Relaxed structures from a DFT study of interstitial Cl at the Cd core of the 30° Shockley partial in CdTe (F-43m)

They can include metastable forms and reference structures, such as a clean host or a free molecule. Learned potentials proposed many of the starting structures, and made any amorphous part.

The host alone in the dipole's cell (288 Cd and 288 Te atoms), relaxed in r2SCAN:
576
Lattice="24.8616 -22.7179 1.0841 23.4425 22.7179 -1.3517 0 0 18.5481" pbc="T T T"
Cd 33.18 11.872 -0.666
Te 30.52 10.886 -0.551
Cd 17.084 11.754 -0.553
Te 17.12 14.618 -0.552
Te 19.812 7.056 -0.491
Te 27.888 7.087 -0.455
Cd 30.542 8.062 -0.529
Te 22.477 10.844 -0.489
Cd 25.153 11.8 -0.489
Te 25.172 14.64 -0.464
Cd 19.813 15.552 -0.473
Cd 27.851 15.612 -0.506
Cd 27.956 4.256 -0.359
Cd 22.486 7.999 -0.45
Te 19.877 18.405 -0.391
Te 27.896 18.444 -0.421
Cd 22.574 19.371 -0.373
Te 30.877 -0.51 -0.131
Cd 17.449 0.372 -0.054
Cd 25.519 0.468 -0.138
Cd 33.486 0.516 -0.131
Te 20.358 -4.252 0.127
Cd 31.102 -3.351 0.108
Cd 23.016 -3.312 0.06
Te 36.619 -4.212 0.203
Te 17.768 -8.037 0.344
Cd 36.598 -7.099 0.322
Cd 15.046 -3.248 0.344
Cd 12.419 -7.076 0.614
Cd 39.328 -3.387 0.607
Te 9.74 -8.034 0.731
Te 12.401 -4.281 0.689
Cd 7.136 -3.282 0.848
Te 39.59 -0.507 0.909
Te 47.585 -0.501 0.855
Cd 44.94 0.467 0.916
Te 7.232 -0.45 0.964
Cd 4.598 0.499 1.087
Te 4.871 3.333 1.326
Cd 7.595 4.252 1.337
Cd 39.953 4.378 1.323
Te 7.654 7.106 1.441
Te 39.93 7.179 1.407
Cd 37.232 0.759 1.567
Te 13.118 3.176 1.616
Te 37.251 3.513 1.637
Cd 10.372 7.975 1.553
Cd 34.538 8.133 1.627
Te 34.533 10.941 1.643
Cd 13.068 11.782 1.641
Te 15.761 7.033 1.734
Cd 15.776 4.165 1.784
Te 31.901 7.116 1.786
Cd 18.44 7.972 1.82
Te 18.442 10.831 1.772
Te 26.504 10.864 1.828
Cd 21.123 11.773 1.827
Cd 29.173 11.833 1.772
Te 21.153 14.623 1.845
Te 29.181 14.661 1.805
Te 21.266 3.3 1.935
Cd 31.935 4.296 1.868
Te 23.859 7.078 1.876
Cd 26.526 8.029 1.861
Cd 23.837 15.58 1.858
Te 23.894 18.422 1.94
Cd 26.581 19.4 1.906
Cd 13.594 0.304 1.986
Te 29.311 3.292 1.966
Cd 23.93 4.239 1.969
Te 26.876 -0.491 2.191
Te 34.869 -0.503 2.2
Cd 21.51 0.472 2.174
Cd 29.522 0.467 2.173
Te 18.874 -0.487 2.259
Cd 24.401 -18.445 2.441
Te 24.383 -4.257 2.383
Te 32.495 -4.268 2.441
Cd 27.051 -3.326 2.374
Te 21.713 -19.422 2.513
Te 24.472 -15.609 2.528
Cd 27.16 -14.659 2.501
Te 27.177 -11.816 2.524
Cd 29.865 -10.888 2.54
Te 21.784 -8.028 2.542
Te 29.852 -8.037 2.495
Cd 24.455 -7.091 2.484
Cd 32.539 -7.132 2.55
Cd 35.184 -3.374 2.486
Cd 19.009 -3.31 2.453
Cd 19.177 -14.616 2.622
Te 35.245 -11.871 2.621
Cd 21.824 -10.855 2.568
Te 16.372 -4.287 2.628
Te 19.147 -11.8 2.666
Te 37.944 -8.058 2.655
Cd 16.423 -7.096 2.671
Cd 13.774 -10.85 2.848
Cd 40.641 -7.161 2.849
Te 13.756 -8.042 2.914
Te 40.696 -4.292 2.923
Cd 43.412 -3.37 3.013
Cd 11.124 -3.28 3.035
Cd 8.412 -7.077 3.058
Te 8.44 -4.259 3.147
Te 43.59 -0.52 3.224
Cd 40.981 0.514 3.234
Te 11.188 -0.477 3.329
Cd 8.579 0.533 3.264
Te 3.264 -0.476 3.398
Cd 0.617 0.48 3.45
Te 41.183 3.317 3.625
Te 8.949 3.342 3.663
Cd 38.591 8.12 3.739
Cd 11.719 4.174 3.865
Te 11.701 7.043 3.896
Te 35.904 7.214 3.936
Cd 35.856 4.42 3.969
Cd 14.397 7.949 4.048
Te 14.406 10.826 3.974
Cd 33.181 11.874 3.971
Te 17.212 3.279 4.146
Cd 30.543 8.062 4.107
Te 22.479 10.849 4.149
Te 30.521 10.887 4.085
Cd 17.09 11.76 4.087
Cd 25.155 11.803 4.148
Te 17.122 14.623 4.087
Cd 27.852 15.613 4.131
Te 33.286 3.32 4.195
Cd 19.879 4.22 4.244
Te 19.816 7.068 4.152
Te 27.888 7.087 4.18
Cd 22.491 8.005 4.191
Te 25.173 14.642 4.173
Cd 19.815 15.554 4.165
Te 19.877 18.406 4.247
Te 27.897 18.446 4.213
Te 25.305 3.298 4.299
Cd 27.956 4.257 4.277
Cd 22.575 19.371 4.266
Te 14.905 -0.506 4.497
Te 22.874 -0.482 4.502
Te 30.876 -0.509 4.507
Cd 25.522 0.469 4.497
Cd 33.486 0.516 4.507
Cd 17.525 0.469 4.581
Cd 28.409 -18.444 4.733
Te 28.423 -4.264 4.703
Cd 23.025 -3.311 4.697
Cd 31.1 -3.349 4.744
Te 25.71 -19.404 4.754
Cd 20.428 -18.435 4.84
Te 28.49 -15.6 4.817
Cd 31.192 -14.676 4.848
Cd 25.834 -10.873 4.842
Te 25.808 -8.034 4.806
Cd 28.486 -7.108 4.806
Te 20.371 -4.261 4.77
Te 36.619 -4.214 4.84
Te 20.471 -15.608 4.932
Cd 23.153 -14.649 4.851
Te 23.154 -11.815 4.883
Te 31.213 -11.821 4.861
Cd 33.915 -10.924 4.941
Te 33.915 -8.052 4.877
Cd 20.435 -7.085 4.865
Cd 15.028 -3.283 4.945
Cd 17.805 -10.859 4.994
Te 17.773 -8.044 4.985
Cd 36.597 -7.101 4.958
Te 15.124 -11.789 5.154
Cd 12.421 -7.086 5.25
Cd 39.328 -3.388 5.243
Te 12.396 -4.282 5.349
Te 9.738 -8.03 5.369
Cd 7.139 -3.287 5.477
Te 39.591 -0.508 5.545
Te 47.582 -0.501 5.493
Te 7.247 -0.453 5.588
Cd 44.938 0.467 5.553
Cd 4.61 0.501 5.722
Cd 12.496 0.299 5.829
Te 4.881 3.333 5.962
Cd 7.611 4.246 5.995
Cd 39.953 4.378 5.96
Te 39.93 7.179 6.044
Te 7.66 7.101 6.086
Cd 37.233 0.759 6.204
Te 13.035 3.166 6.183
Cd 10.382 7.956 6.236
Te 37.252 3.513 6.274
Cd 34.538 8.133 6.264
Te 34.534 10.941 6.279
Cd 13.064 11.787 6.279
Cd 15.744 4.071 6.441
Te 15.738 6.969 6.375
Te 31.901 7.116 6.423
Te 18.433 10.812 6.41
Cd 29.173 11.831 6.409
Te 29.178 14.658 6.442
Cd 31.934 4.297 6.505
Te 23.863 7.079 6.513
Cd 18.407 7.947 6.46
Cd 26.53 8.029 6.498
Te 26.504 10.864 6.465
Cd 21.114 11.763 6.466
Te 21.151 14.615 6.483
Cd 23.834 15.577 6.496
Cd 26.583 19.398 6.543
Te 21.274 3.299 6.578
Te 29.31 3.293 6.603
Cd 23.936 4.24 6.608
Te 23.895 18.42 6.578
Te 26.874 -0.491 6.829
Te 34.87 -0.503 6.837
Cd 21.52 0.469 6.808
Cd 29.52 0.468 6.811
Te 18.884 -0.48 6.891
Te 24.384 -4.256 7.024
Cd 27.052 -3.325 7.012
Cd 24.398 -18.445 7.078
Cd 27.158 -14.658 7.136
Te 29.851 -8.036 7.13
Cd 24.455 -7.09 7.123
Te 32.495 -4.267 7.076
Cd 35.185 -3.374 7.122
Cd 18.994 -3.308 7.072
Te 21.711 -19.422 7.15
Te 24.471 -15.609 7.163
Te 27.176 -11.815 7.16
Cd 21.825 -10.855 7.207
Cd 29.864 -10.887 7.174
Te 21.785 -8.028 7.184
Cd 32.539 -7.129 7.181
Cd 19.177 -14.617 7.26
Te 35.247 -11.884 7.271
Te 19.148 -11.801 7.305
Te 37.943 -8.055 7.293
Cd 16.423 -7.081 7.301
Te 16.359 -4.276 7.259
Cd 13.774 -10.847 7.484
Cd 40.641 -7.16 7.486
Te 13.758 -8.039 7.553
Te 40.695 -4.291 7.561
Cd 8.408 -7.078 7.699
Cd 43.411 -3.37 7.651
Cd 11.085 -3.22 7.666
Te 8.425 -4.263 7.787
Te 43.589 -0.519 7.862
Cd 8.645 0.425 7.902
Cd 40.98 0.514 7.871
Te 3.269 -0.477 8.029
Cd 0.621 0.479 8.084
Te 11.234 -0.488 8.157
Te 8.93 3.28 8.311
Te 41.183 3.317 8.263
Cd 38.591 8.121 8.376
Cd 11.703 4.03 8.523
Te 11.709 6.948 8.549
Cd 35.855 4.42 8.606
Te 35.904 7.215 8.572
Te 14.4 10.815 8.606
Cd 33.18 11.872 8.608
Cd 14.379 7.937 8.672
Cd 30.542 8.062 8.745
Te 30.52 10.886 8.723
Cd 17.084 11.754 8.721
Te 17.12 14.618 8.723
Te 17.2 3.228 8.79
Te 33.286 3.32 8.831
Te 19.812 7.056 8.783
Te 27.888 7.087 8.819
Cd 22.486 7.998 8.825
Te 22.477 10.844 8.785
Cd 25.153 11.8 8.785
Te 25.172 14.64 8.81
Cd 19.813 15.552 8.801
Cd 27.851 15.612 8.768
Te 25.306 3.297 8.938
Cd 19.851 4.204 8.872
Cd 27.957 4.256 8.915
Te 19.877 18.405 8.883
Te 27.896 18.444 8.853
Cd 22.574 19.371 8.901
Te 14.865 -0.558 8.962
Te 22.87 -0.481 9.144
Te 30.877 -0.51 9.143
Cd 25.519 0.468 9.136
Cd 33.486 0.516 9.144
Cd 17.449 0.372 9.219
Te 28.424 -4.265 9.34
Cd 23.016 -3.312 9.334
Te 25.71 -19.405 9.39
Cd 28.409 -18.446 9.365
Te 25.81 -8.035 9.443
Cd 28.488 -7.11 9.444
Te 20.358 -4.252 9.401
Cd 31.102 -3.351 9.382
Cd 20.428 -18.436 9.478
Te 28.486 -15.601 9.452
Cd 23.155 -14.65 9.489
Cd 31.183 -14.67 9.481
Te 23.156 -11.817 9.521
Te 31.211 -11.816 9.497
Cd 25.836 -10.874 9.479
Te 33.913 -8.04 9.512
Cd 20.43 -7.075 9.503
Te 36.619 -4.212 9.477
Te 20.472 -15.609 9.57
Cd 17.804 -10.852 9.63
Cd 33.909 -10.907 9.571
Te 17.768 -8.037 9.618
Cd 36.598 -7.099 9.596
Cd 15.046 -3.248 9.618
Te 15.124 -11.787 9.79
Cd 12.419 -7.076 9.887
Cd 39.329 -3.387 9.881
Te 9.739 -8.034 10.005
Te 12.401 -4.281 9.963
Cd 7.136 -3.282 10.122
Te 47.585 -0.501 10.129
Te 7.232 -0.45 10.238
Te 39.59 -0.507 10.183
Cd 44.94 0.467 10.19
Cd 4.598 0.499 10.361
Te 4.871 3.333 10.6
Cd 7.595 4.252 10.611
Cd 39.952 4.378 10.597
Te 7.654 7.105 10.715
Te 39.93 7.179 10.681
Cd 37.232 0.759 10.842
Cd 10.372 7.975 10.828
Te 13.118 3.176 10.89
Te 37.251 3.513 10.911
Cd 34.538 8.132 10.901
Te 34.534 10.94 10.917
Cd 13.068 11.782 10.915
Te 15.761 7.033 11.008
Te 18.442 10.831 11.046
Cd 29.173 11.833 11.046
Cd 15.776 4.165 11.058
Cd 31.935 4.296 11.143
Te 23.859 7.078 11.15
Te 31.901 7.116 11.06
Cd 18.44 7.972 11.094
Cd 26.526 8.029 11.135
Te 26.504 10.864 11.102
Cd 21.123 11.773 11.101
Te 21.153 14.623 11.119
Te 29.181 14.661 11.079
Cd 23.837 15.58 11.132
Te 21.266 3.3 11.21
Te 29.311 3.292 11.241
Cd 23.93 4.239 11.243
Te 23.894 18.422 11.214
Cd 26.581 19.4 11.179
Cd 13.595 0.304 11.261
Cd 21.51 0.472 11.448
Cd 29.522 0.467 11.447
Te 18.874 -0.487 11.533
Te 26.876 -0.491 11.465
Te 34.869 -0.503 11.474
Cd 27.051 -3.326 11.648
Cd 24.401 -18.445 11.715
Te 24.383 -4.257 11.657
Te 32.495 -4.268 11.715
Cd 19.009 -3.31 11.727
Te 21.713 -19.422 11.787
Te 24.472 -15.609 11.802
Cd 27.16 -14.659 11.775
Te 27.177 -11.816 11.798
Cd 21.824 -10.855 11.842
Cd 29.865 -10.888 11.814
Te 21.784 -8.028 11.816
Te 29.852 -8.037 11.769
Cd 24.455 -7.091 11.758
Cd 32.539 -7.132 11.824
Cd 35.184 -3.374 11.76
Cd 19.177 -14.616 11.896
Te 35.245 -11.871 11.895
Te 19.147 -11.8 11.94
Te 37.944 -8.058 11.929
Cd 16.423 -7.096 11.945
Te 16.372 -4.287 11.902
Cd 13.774 -10.85 12.122
Cd 40.641 -7.161 12.123
Te 13.756 -8.042 12.188
Te 40.696 -4.292 12.197
Cd 8.412 -7.077 12.332
Cd 43.412 -3.37 12.287
Cd 11.124 -3.28 12.309
Te 8.44 -4.259 12.422
Te 43.59 -0.52 12.498
Cd 8.579 0.533 12.538
Cd 40.981 0.513 12.508
Te 11.188 -0.476 12.603
Te 3.264 -0.476 12.672
Cd 0.618 0.479 12.724
Te 8.949 3.343 12.937
Te 41.183 3.317 12.899
Cd 38.591 8.12 13.013
Cd 11.719 4.174 13.139
Cd 35.856 4.42 13.243
Te 11.701 7.043 13.17
Te 35.904 7.214 13.21
Te 14.406 10.826 13.248
Cd 33.181 11.874 13.245
Cd 14.397 7.949 13.322
Te 17.212 3.279 13.42
Te 19.816 7.068 13.426
Cd 30.543 8.062 13.381
Te 22.478 10.849 13.423
Te 30.521 10.887 13.359
Cd 17.09 11.76 13.361
Cd 25.155 11.803 13.422
Te 17.122 14.623 13.361
Te 25.173 14.642 13.447
Cd 19.815 15.554 13.439
Cd 27.852 15.613 13.405
Te 33.287 3.32 13.469
Cd 19.879 4.22 13.518
Te 27.888 7.087 13.454
Cd 22.491 8.005 13.465
Te 19.878 18.406 13.521
Te 27.897 18.446 13.487
Cd 22.575 19.371 13.54
Te 25.305 3.298 13.573
Cd 27.956 4.257 13.551
Te 14.905 -0.506 13.771
Te 22.874 -0.482 13.776
Te 30.876 -0.509 13.781
Cd 25.522 0.469 13.771
Cd 33.486 0.516 13.781
Cd 17.525 0.469 13.855
Te 25.71 -19.405 14.028
Cd 28.409 -18.444 14.007
Te 20.371 -4.261 14.044
Te 28.423 -4.264 13.977
Cd 23.025 -3.311 13.972
Cd 31.1 -3.349 14.018
Cd 20.428 -18.435 14.114
Te 28.49 -15.6 14.091
Cd 31.191 -14.676 14.122
Cd 23.153 -14.649 14.125
Te 31.213 -11.821 14.135
Cd 25.834 -10.873 14.116
Te 25.808 -8.034 14.08
Cd 20.435 -7.085 14.139
Cd 28.486 -7.108 14.08
Te 36.619 -4.214 14.114
Te 20.471 -15.608 14.206
Te 23.154 -11.815 14.157
Cd 33.915 -10.924 14.215
Te 33.915 -8.052 14.151
Cd 36.597 -7.102 14.232
Cd 15.028 -3.284 14.219
Cd 17.805 -10.859 14.268
Te 17.773 -8.044 14.259
Te 15.124 -11.789 14.428
Cd 12.421 -7.086 14.524
Cd 39.328 -3.388 14.517
Te 9.738 -8.03 14.643
Te 12.396 -4.282 14.623
Cd 7.139 -3.287 14.751
Te 39.591 -0.508 14.819
Te 47.582 -0.501 14.767
Cd 44.938 0.467 14.827
Te 7.248 -0.453 14.862
Cd 4.611 0.501 14.996
Cd 12.496 0.299 15.102
Te 4.881 3.333 15.236
Cd 39.954 4.378 15.234
Cd 7.611 4.246 15.269
Te 39.93 7.179 15.318
Te 7.66 7.101 15.361
Cd 37.233 0.759 15.478
Te 13.035 3.166 15.458
Te 37.252 3.513 15.548
Cd 10.382 7.956 15.51
Cd 34.538 8.133 15.538
Te 15.738 6.969 15.649
Te 34.534 10.941 15.553
Cd 13.064 11.787 15.553
Cd 15.744 4.071 15.715
Te 31.901 7.116 15.697
Cd 18.407 7.947 15.734
Te 18.433 10.812 15.684
Te 26.504 10.864 15.739
Cd 21.114 11.763 15.74
Cd 29.173 11.831 15.683
Te 29.178 14.658 15.716
Cd 31.934 4.297 15.779
Te 23.863 7.079 15.787
Cd 26.53 8.029 15.772
Te 21.151 14.615 15.757
Cd 23.834 15.577 15.77
Cd 26.584 19.398 15.817
Te 21.274 3.299 15.852
Te 29.31 3.293 15.877
Cd 23.936 4.24 15.882
Te 23.895 18.42 15.852
Te 26.874 -0.491 16.103
Te 34.87 -0.504 16.111
Cd 21.52 0.469 16.082
Cd 29.52 0.468 16.085
Te 18.884 -0.48 16.165
Te 24.384 -4.256 16.298
Te 32.495 -4.267 16.35
Cd 18.994 -3.308 16.346
Cd 27.052 -3.325 16.286
Te 21.711 -19.422 16.424
Cd 24.398 -18.445 16.352
Te 24.471 -15.609 16.437
Cd 27.158 -14.658 16.41
Te 27.176 -11.815 16.434
Cd 29.864 -10.887 16.448
Te 29.851 -8.036 16.404
Cd 24.455 -7.09 16.397
Cd 35.185 -3.374 16.396
Cd 19.177 -14.617 16.534
Te 35.247 -11.884 16.545
Cd 21.825 -10.855 16.481
Te 21.785 -8.028 16.458
Cd 32.539 -7.129 16.455
Te 16.359 -4.276 16.533
Te 19.148 -11.801 16.58
Te 37.943 -8.055 16.567
Cd 16.423 -7.081 16.575
Cd 13.774 -10.847 16.758
Te 13.758 -8.039 16.827
Cd 40.641 -7.16 16.76
Te 40.695 -4.291 16.835
Cd 43.411 -3.37 16.925
Cd 11.085 -3.22 16.939
Cd 8.408 -7.078 16.972
Te 8.425 -4.263 17.061
Te 43.589 -0.519 17.136
Cd 40.98 0.513 17.145
Cd 8.645 0.426 17.177
Te 3.269 -0.477 17.303
Te 11.234 -0.489 17.431
Cd 0.621 0.479 17.358
Te 41.183 3.316 17.537
Te 8.93 3.28 17.585
Cd 38.591 8.121 17.65
Cd 11.703 4.03 17.797
Te 11.709 6.948 17.823
Te 35.904 7.215 17.846
Cd 35.855 4.421 17.88
Cd 14.379 7.937 17.946
Te 14.401 10.815 17.88
Te 17.2 3.228 18.064
Te 33.286 3.32 18.105
Cd 19.851 4.204 18.146
Te 14.865 -0.557 18.236
Te 25.306 3.297 18.212
Te 22.87 -0.481 18.418
Cd 28.409 -18.446 18.639
Te 28.425 -4.265 18.614
Te 25.71 -19.405 18.664
Te 28.486 -15.601 18.726
Te 25.81 -8.035 18.717
Cd 28.488 -7.11 18.718
Cd 20.428 -18.436 18.752
Te 20.472 -15.609 18.844
Cd 23.155 -14.65 18.763
Cd 31.183 -14.67 18.755
Te 23.156 -11.817 18.795
Te 31.211 -11.816 18.771
Cd 25.836 -10.874 18.753
Cd 33.909 -10.907 18.845
Te 33.913 -8.04 18.786
Cd 20.43 -7.075 18.777
Cd 17.804 -10.852 18.904
Te 15.124 -11.787 19.064
